Relaxed crystal structures

TaNi4Zn (F-43m), relaxed in r2SCAN:
{"group": "F-43m", "cell": {"a": 6.603}, "sites": [["Ta", "4a", 0, 0, 0], ["Ni", "16e", 0.6248, 0.6248, 0.6248], ["Zn", "4c", 0.25, 0.25, 0.25]]}

Ta8Ni32Zn8C (R3m), no spin, relaxed in r2SCAN:
{"group": "R3m", "cell": {"a": 9.339, "c": 23.164}, "sites": [["Ta", "3a", 0, 0, 0], ["Ta", "3a", 0, 0, 0.511], ["Ta", "9b", 0.8399, 0.1601, 0.1746], ["Ta", "9b", 0.1677, 0.8323, 0.3468], ["Zn", "3a", 0, 0, 0.1121], ["Zn", "3a", 0, 0, 0.6349], ["Zn", "9b", 0.8346, 0.1654, 0.301], ["Zn", "9b", 0.1678, 0.8322, 0.4695], ["Ni", "3a", 0, 0, 0.3281], ["Ni", "3a", 0, 0, 0.82], ["Ni", "9b", 0.8287, 0.1713, 0.4898], ["Ni", "9b", 0.1681, 0.8319, 0.6542], ["Ni", "9b", 0.0877, 0.9123, 0.2466], ["Ni", "9b", 0.9166, 0.0834, 0.4099], ["Ni", "9b", 0.2493, 0.7507, 0.5689], ["Ni", "9b", 0.0832, 0.9168, 0.7376], ["Ni", "18c", 0.4136, 0.0813, 0.404], ["Ni", "18c", 0.2475, 0.2485, 0.5722], ["C", "3a", 0, 0, 0.1958]]}

MgNi4Sn (F-43m), relaxed in r2SCAN:
{"group": "F-43m", "cell": {"a": 6.8}, "sites": [["Mg", "4a", 0, 0, 0], ["Ni", "16e", 0.6249, 0.6249, 0.6249], ["Sn", "4c", 0.25, 0.25, 0.25]]}

HfNi4Ag (F-43m), relaxed in r2SCAN:
{"group": "F-43m", "cell": {"a": 6.754}, "sites": [["Hf", "4a", 0, 0, 0], ["Ni", "16e", 0.6245, 0.6245, 0.6245], ["Ag", "4c", 0.25, 0.25, 0.25]]}

ZrNi4Cd (F-43m), relaxed in BEEF-vdW:
{"group": "F-43m", "cell": {"a": 6.943}, "sites": [["Zr", "4a", 0, 0, 0], ["Ni", "16e", 0.6247, 0.6247, 0.6247], ["Cd", "4c", 0.25, 0.25, 0.25]]}
